Relaxed surfaces of P2O5 (Pnma)

Miller indices refer to the conventional cell with roughly a = 6.3 Å, b = 5.9 Å, c = 6.9 Å. A slab's termination, or an adsorbate's site, needn't be the most stable one. Unless it was free, the lattice is the bulk crystal's, which may come from another functional.

A (011) slab (60 O and 24 P atoms), relaxed in r2SCAN:
84
Lattice="6.3119 0 0 0 9.1667 0 0 0 27.1483" pbc="T T F"
O 6.075 1.846 5.796
O 5.643 7.838 6.159
P 0.086 2.211 7.142
O 0.303 3.735 7.439
O 0.606 6.084 7.497
P 5.983 7.344 7.461
O 2.898 8.714 7.559
O 1.311 1.504 7.866
O 2.6 4.615 7.977
O 5.211 1.969 8.217
P 1.188 4.808 8.21
O 4.693 6.875 8.319
P 1.819 0.069 8.362
O 0.488 8.338 8.41
O 0.616 4.944 9.674
P 5.391 1.96 9.763
P 4.121 6.631 9.752
O 2.137 0.435 9.869
O 4.103 5.114 9.924
O 5.457 0.466 10.024
O 2.755 7.227 10.077
O 0.39 2.611 10.223
O 4.188 2.678 10.331
O 5.18 7.252 10.656
O 2.345 3.782 10.895
P 0.759 4.052 11.145
O 0.727 8.281 11.224
P 3.925 4.066 11.276
P 2.29 8.7 11.293
P 5.447 8.684 11.451
O 3.843 9.081 11.516
O 5.519 4.306 11.567
O 1.08 5.475 12.048
O 3.593 5.385 12.301
O 1.98 0.816 12.369
O 5.794 0.938 12.36
O 0.863 3.051 12.606
O 2.431 7.564 12.578
O 3.856 3.025 12.68
P 2.292 6.061 12.766
P 0.772 1.566 12.943
O 5.337 7.794 12.878
P 3.928 3.017 14.206
O 2.181 5.956 14.27
P 5.448 7.689 14.382
O 4.019 1.533 14.542
O 0.7 1.558 14.468
O 5.587 6.186 14.57
O 2.638 3.646 14.788
O 5.135 3.767 14.779
O 0.437 8.365 14.848
O 4.236 8.275 15.1
O 2.363 0.277 15.581
O 0.687 4.669 15.632
P 2.291 5.066 15.697
P 0.769 0.518 15.873
P 5.445 5.05 15.855
O 3.883 5.469 15.924
P 3.915 0.531 16.004
O 5.501 0.801 16.253
O 2.024 6.498 16.492
O 1.032 1.905 16.817
O 3.546 1.972 16.926
O 2.301 4.117 17.124
O 5.911 6.523 17.071
O 0.947 8.636 17.224
O 5.293 4.149 17.279
P 2.235 2.624 17.385
P 0.965 7.119 17.396
O 3.772 8.806 17.474
O 3.643 5.412 18.739
P 4.975 4.514 18.786
O 1.537 6.875 18.83
O 2.055 2.615 18.932
P 4.344 8.942 18.938
O 5.756 9.135 19.171
O 4.467 3.08 19.282
O 6.054 5.036 19.589
O 3.459 0.848 19.71
P 2.827 6.406 19.687
O 3.762 7.665 19.652
P 3.242 2.373 20.006
O 2.487 5.912 20.989
O 2.919 2.737 21.353

A (011) slab (60 O and 24 P atoms), relaxed in r2SCAN:
84
Lattice="6.3119 0 0 0 9.1667 0 0 0 28.9334" pbc="T T F"
O 5.568 2.527 6.802
O 3.899 7.111 6.802
P 5.5 2.27 8.215
P 3.968 6.853 8.215
O 5.409 0.727 8.57
O 4.059 5.31 8.57
O 4.253 2.925 8.969
O 5.215 7.509 8.969
O 0.461 2.735 9.064
O 2.695 7.319 9.064
O 2.266 4.042 9.549
O 0.89 8.625 9.549
P 3.995 4.272 9.831
P 5.472 8.856 9.831
P 0.813 3.915 10.143
O 5.69 4.576 10.13
P 2.343 8.498 10.143
O 3.778 9.16 10.13
O 5.788 0.96 10.967
O 3.679 5.543 10.967
O 1.986 0.72 11.224
O 1.17 5.304 11.224
O 3.928 3.183 11.28
O 5.54 7.766 11.28
O 0.891 2.973 11.434
O 2.265 7.556 11.434
P 0.75 1.447 11.677
P 2.406 6.031 11.677
P 3.994 3.086 12.802
P 5.474 7.67 12.802
O 4.069 1.588 13.099
O 5.399 6.171 13.099
O 0.574 1.496 13.186
O 2.582 6.079 13.186
O 2.715 3.654 13.449
O 5.224 3.805 13.365
O 0.441 8.237 13.449
O 4.243 8.389 13.365
O 2.337 0.244 14.072
O 0.819 4.827 14.072
P 3.917 0.499 14.436
P 5.551 5.083 14.436
P 0.761 0.403 14.497
P 2.395 4.986 14.497
O 5.493 0.658 14.862
O 3.975 5.241 14.862
O 3.597 1.831 15.484
O 5.871 6.415 15.484
O 1.087 1.68 15.568
O 2.068 6.264 15.568
O 5.738 3.99 15.748
O 3.73 8.573 15.748
O 2.243 3.898 15.834
O 0.913 8.481 15.834
P 2.318 2.399 16.131
P 0.838 6.983 16.131
P 5.562 4.038 17.257
P 3.906 8.622 17.257
O 5.421 2.513 17.499
O 4.047 7.096 17.499
O 5.142 0.182 17.709
O 2.384 2.303 17.653
O 4.326 4.765 17.709
O 0.772 6.886 17.653
O 0.523 4.525 17.966
O 2.632 9.109 17.966
O 0.622 0.909 18.804
P 5.499 1.571 18.79
O 2.534 5.492 18.804
P 3.969 6.154 18.79
P 2.316 1.213 19.102
P 0.84 5.796 19.102
O 4.046 1.444 19.384
O 5.422 6.027 19.384
O 5.851 2.75 19.87
O 3.617 7.334 19.87
O 2.059 2.56 19.964
O 1.097 7.143 19.964
O 2.253 0.175 20.364
O 0.903 4.758 20.364
P 0.812 3.216 20.718
P 2.344 7.799 20.718
O 0.744 2.958 22.131
O 2.412 7.542 22.131

A (112) slab (80 O and 32 P atoms), relaxed in r2SCAN:
112
Lattice="8.5781 0 0 -0.7107 11.1069 0 0 0 27.7106" pbc="T T F"
O 3.529 3.463 6.923
O 0.543 0.463 7.471
O 3.972 7.142 7.528
P 2.941 3.021 8.154
O 2.755 1.442 8.315
P 1.486 0.505 8.549
O 1.518 3.567 8.633
O 2.364 5.661 8.776
P 3.235 7.024 8.757
O 2.126 8.115 9.021
O 1.55 10.285 8.961
O 7.44 7.114 9.404
O 3.866 3.275 9.459
O 7.153 10.302 9.641
P 1.423 4.78 9.764
O 0.942 1.12 9.962
O 4.061 6.965 10.089
O -0.021 4 10.206
P 1.855 9.253 10.157
O 0.915 6.119 10.538
P -0.246 7.201 10.533
O 5.451 8.864 10.671
O 0.577 8.561 10.762
P 6.295 10.169 10.799
O 2.32 4.245 10.898
P 3.558 3.136 11.028
O 3.163 9.089 10.97
O 6.036 0.277 11.061
O 4.876 2.25 11.143
O 1.575 10.607 11.298
P 1.563 0.813 11.36
O 7.179 2.419 11.36
P 4.36 7.89 11.423
O 2.559 2 11.56
P 7.819 3.794 11.558
O 6.771 4.901 11.716
O 5.44 6.775 11.882
O 7.803 7.127 12
P 5.937 1.51 12.154
O 3.1 7.062 12.237
O 7.087 9.991 12.156
O 3.934 4.094 12.276
O 0.628 0.915 12.528
O 0.172 3.77 12.767
P 6.652 6.258 12.828
O 4.609 0.686 12.921
O 4.565 8.84 12.945
O 6.95 0.901 13.241
O 1.558 5.668 13.287
O 5.768 2.824 13.357
P 4.815 3.997 13.549
P 7.394 10.893 13.514
P 2.358 6.947 13.567
O 5.5 5.327 13.745
O 1.404 8.127 13.758
O 0.076 9.96 13.838
O 7.791 5.674 13.873
O 6.463 7.507 13.953
O 2.368 10.307 13.965
P 5.51 8.687 14.144
P 3.763 0.53 14.162
P 0.474 4.742 14.197
O 2.81 1.703 14.353
O 6.31 9.966 14.423
O 1.628 3.626 14.47
O 3.97 3.841 14.79
O 3.302 6.794 14.765
O 8.406 0.758 14.943
P 1.215 9.376 14.883
O 7.95 3.612 15.183
O 4.644 0.434 15.435
O 4.768 8.572 15.473
P 2.641 3.017 15.556
O 0.78 5.643 15.554
O 0.065 8.507 15.711
O 2.428 8.859 15.829
O 1.096 10.733 15.995
P 0.759 0.733 16.153
O 6.019 2.527 16.15
P 3.507 7.744 16.287
O 1.399 2.108 16.35
P 7.015 3.714 16.35
O 6.292 5.027 16.413
O 3.703 2.278 16.568
O 2.542 4.251 16.649
P 5.02 1.391 16.683
O 4.704 6.545 16.74
O 6.258 0.282 16.813
P 1.573 5.465 16.911
O 7.29 7.073 16.948
O 2.416 6.77 17.04
P -0.464 8.433 17.177
O 6.952 9.515 17.172
O 0.021 0.527 17.505
P 6.013 6.381 17.554
O 3.806 8.669 17.621
O 7.636 3.408 17.749
P 6.445 10.854 17.947
O 0.715 5.332 18.07
O 4.712 1.252 18.252
O 0.428 8.52 18.307
O 6.318 5.349 18.75
O 5.741 7.519 18.689
O 5.503 9.973 18.935
P 4.633 8.61 18.953
O 7.06 0.96 19.078
P 7.092 4.023 19.162
O 5.823 3.085 19.396
P 5.637 1.506 19.557
O 8.035 4.065 20.24
O 3.896 8.492 20.183
O 5.049 1.065 20.788

A (013) slab (100 O and 40 P atoms), relaxed in r2SCAN:
140
Lattice="6.3119 0 0 0 18.8143 0 0 0 23.7162" pbc="T T F"
O 5.53 3.801 5.862
O 3.938 13.208 5.862
O 2.116 0.614 6.147
O 1.04 10.021 6.147
O 6.014 1.13 6.62
O 3.454 10.537 6.62
O 2.084 6.73 6.879
O 1.072 16.137 6.879
O 5.871 6.068 6.998
O 3.597 15.475 6.998
P 5.639 4.455 7.135
P 3.828 13.862 7.135
P 2.534 0.343 7.487
P 0.622 9.751 7.487
P 0.841 6.775 7.612
P 2.315 16.182 7.612
P 5.35 0.737 7.82
P 4.118 10.144 7.82
O 0.305 8.269 7.893
O 2.851 17.676 7.893
O 3.845 1.063 7.969
O 5.623 10.47 7.969
O 0.557 4.07 8.069
O 4.399 4.196 8.088
O 2.599 13.477 8.069
O 5.068 13.604 8.088
O 3.963 8.589 8.185
O 5.505 17.997 8.185
O 1.713 0.863 8.793
O 1.443 10.27 8.793
O 0.801 6.304 9.111
O 4.148 6.346 9.064
O 2.355 15.711 9.111
O 5.32 15.754 9.064
O 5.739 1.431 9.218
O 2.485 4.662 9.227
O 3.729 10.838 9.218
O 0.671 14.069 9.227
P 4.02 7.757 9.513
P 5.448 17.165 9.513
P 0.893 4.709 9.591
P 4.054 4.673 9.635
P 2.263 14.116 9.591
P 5.414 14.08 9.635
P 0.842 1.587 9.85
P 2.314 10.994 9.85
O 5.627 4.693 10.115
O 3.84 14.1 10.115
O 1.093 3.018 10.176
O 2.063 12.425 10.176
O 3.892 3.079 10.28
O 2.715 8.064 10.258
O 5.224 8.211 10.323
O 5.576 12.486 10.28
O 0.441 17.471 10.258
O 4.244 17.619 10.323
O 0.89 0.873 11.184
O 3.837 0.952 11.241
O 1.197 5.234 11.236
O 2.266 10.281 11.184
O 5.631 10.359 11.241
O 1.959 14.641 11.236
O 3.702 5.317 11.25
O 5.766 14.724 11.25
O 0.79 8.47 11.51
O 2.366 17.877 11.51
P 3.885 2.435 11.671
P 5.582 11.842 11.671
P 2.377 8.669 11.838
P 0.779 18.076 11.838
P 5.533 8.792 11.878
P 3.935 18.199 11.878
P 2.426 5.618 12.045
P 0.729 15.025 12.045
O 3.946 8.99 12.206
O 5.522 18.397 12.206
O 2.61 2.737 12.466
O 5.115 2.819 12.48
O 2.475 7.101 12.475
O 5.422 7.18 12.532
O 0.546 12.144 12.466
O 4.353 12.226 12.48
O 0.681 16.509 12.475
O 4.046 16.587 12.532
O 2.42 4.974 13.436
O 2.068 9.249 13.394
O 0.736 14.382 13.436
O 1.088 18.656 13.394
O 5.219 5.036 13.54
O 5.871 9.397 13.458
O 4.249 14.443 13.54
O 3.597 18.804 13.458
O 0.684 3.361 13.601
O 2.471 12.768 13.601
P 5.47 6.466 13.866
P 3.998 15.873 13.866
P 5.419 3.344 14.125
P 2.258 3.381 14.081
P 0.898 12.788 14.081
P 4.049 12.751 14.125
P 2.292 0.296 14.203
P 0.864 9.703 14.203
O 3.827 3.391 14.49
O 0.573 6.622 14.498
O 5.64 12.799 14.49
O 2.583 16.029 14.498
O 5.511 1.749 14.606
O 3.957 11.156 14.606
O 2.164 1.707 14.652
O 0.992 11.114 14.652
O 4.599 7.19 14.923
O 4.869 16.597 14.923
O 0.807 8.871 15.532
O 2.349 18.278 15.532
O 1.912 3.857 15.628
O 5.755 3.983 15.647
O 1.244 13.264 15.628
O 3.712 13.39 15.647
O 2.467 6.99 15.747
O 0.689 16.397 15.747
O 3.461 9.191 15.823
O 6.007 18.598 15.823
P 0.962 7.316 15.896
P 2.194 16.724 15.896
P 5.471 1.278 16.104
P 3.997 10.685 16.104
P 3.778 7.71 16.229
P 5.69 17.117 16.229
P 0.672 3.598 16.581
P 2.484 13.005 16.581
O 0.441 1.986 16.718
O 2.715 11.393 16.718
O 4.228 1.323 16.837
O 5.24 10.73 16.837
O 0.298 6.923 17.097
O 2.858 16.331 17.097
O 4.196 7.439 17.569
O 5.272 16.846 17.569
O 0.782 4.252 17.855
O 2.374 13.659 17.855

A (012) slab (80 O and 32 P atoms), relaxed in r2SCAN:
112
Lattice="6.3119 0 0 0 13.611 0 0 0 25.9475" pbc="T T F"
O 3.883 12.387 6.243
O 3.591 5.732 6.362
O 0.995 1.579 6.591
O 3.557 1.251 6.932
O 0.878 9.441 6.948
O 2.482 3.536 7.102
P 2.181 1.982 7.305
P 3.789 13.305 7.344
P 3.282 4.842 7.444
O 3.71 9.614 7.523
O 6.28 6.182 7.998
O 4.619 4.217 8.138
O 2.567 13.089 8.344
O 5.041 13.243 8.322
P 0.877 9.257 8.366
O 2.396 5.528 8.62
P 4.282 9.414 8.821
O 2.189 1.871 8.887
O 5.365 1.959 8.879
P 1.054 6.349 8.938
O 1.466 7.929 9.013
O 5.797 9.429 9.116
P 5.204 3.397 9.329
O 1.533 10.403 9.288
O 0.631 0.11 9.448
O 3.962 7.986 9.46
P 2.231 0.399 9.69
P 5.371 0.409 9.732
O 0.242 3.887 9.872
O 3.824 10.413 9.999
O 3.808 0.59 10.16
O 4.137 3.543 10.398
O 0.789 6.133 10.478
P 2.399 10.909 10.468
O 3.915 5.99 10.635
O 2.282 12.383 10.653
O 5.386 12.454 10.757
P 3.933 7.465 10.921
O 1.919 1.193 11.187
O 5.711 1.269 11.208
O 2.264 4.418 11.198
P 0.697 4.705 11.452
O 2.631 7.939 11.573
P 3.853 4.581 11.656
O 5.141 7.982 11.683
O 2.113 10.283 11.823
P 0.685 1.677 11.934
O 5.468 4.907 11.909
O 5.554 10.401 12.003
P 5.417 11.944 12.179
O 0.655 3.167 12.251
O 3.831 3.215 12.601
O 0.692 8.612 12.734
O 1.045 5.601 12.92
P 2.285 8.915 12.936
O 0.385 12.379 12.939
O 3.541 5.558 13.008
P 5.441 9.022 13.012
O 4.201 12.336 13.027
O 3.848 9.325 13.214
O 0.675 1.111 13.346
O 3.811 1.159 13.697
P 2.261 5.994 13.769
O 2.398 7.536 13.945
P 3.841 2.649 14.013
O 2.312 13.03 14.038
O 5.269 7.654 14.125
O 1.985 9.955 14.265
P 0.697 13.357 14.292
O 5.787 9.998 14.375
P 3.853 13.232 14.496
O 2.555 3.057 14.739
O 5.42 13.52 14.749
O 5.075 3.134 14.76
P 0.777 10.473 15.027
O 2.23 5.484 15.19
O 5.438 5.554 15.295
O 0.759 11.947 15.312
O 0.981 0.783 15.549
P 5.555 7.028 15.48
O 3.945 11.805 15.469
O 0.652 3.736 15.787
O 0.668 7.524 15.948
O 3.397 0.44 16.075
P 2.215 3.917 16.216
P 5.387 3.927 16.258
O 3.787 4.216 16.499
O 0.806 9.951 16.488
P 2.048 0.929 16.618
O 4.689 7.534 16.659
O 2.641 8.508 16.831
O 4.622 10.008 16.934
P 4.21 11.588 17.009
O 2.209 2.368 17.069
O 5.344 2.455 17.061
P 1.126 8.523 17.126
O 5.552 12.41 17.327
O 1.885 4.694 17.625
O 5.723 4.848 17.603
P 4.033 8.681 17.582
O 1.463 0.11 17.81
O 3.124 11.756 17.95
O 0.554 8.323 18.425
P 0.126 13.096 18.504
P 5.337 2.344 18.643
P 0.633 4.632 18.604
O 5.638 0.79 18.845
O 0.401 3.076 19.016
O 4.034 8.496 19
O 4.151 2.747 19.357
O 0.435 12.206 19.586
O 0.727 5.55 19.704
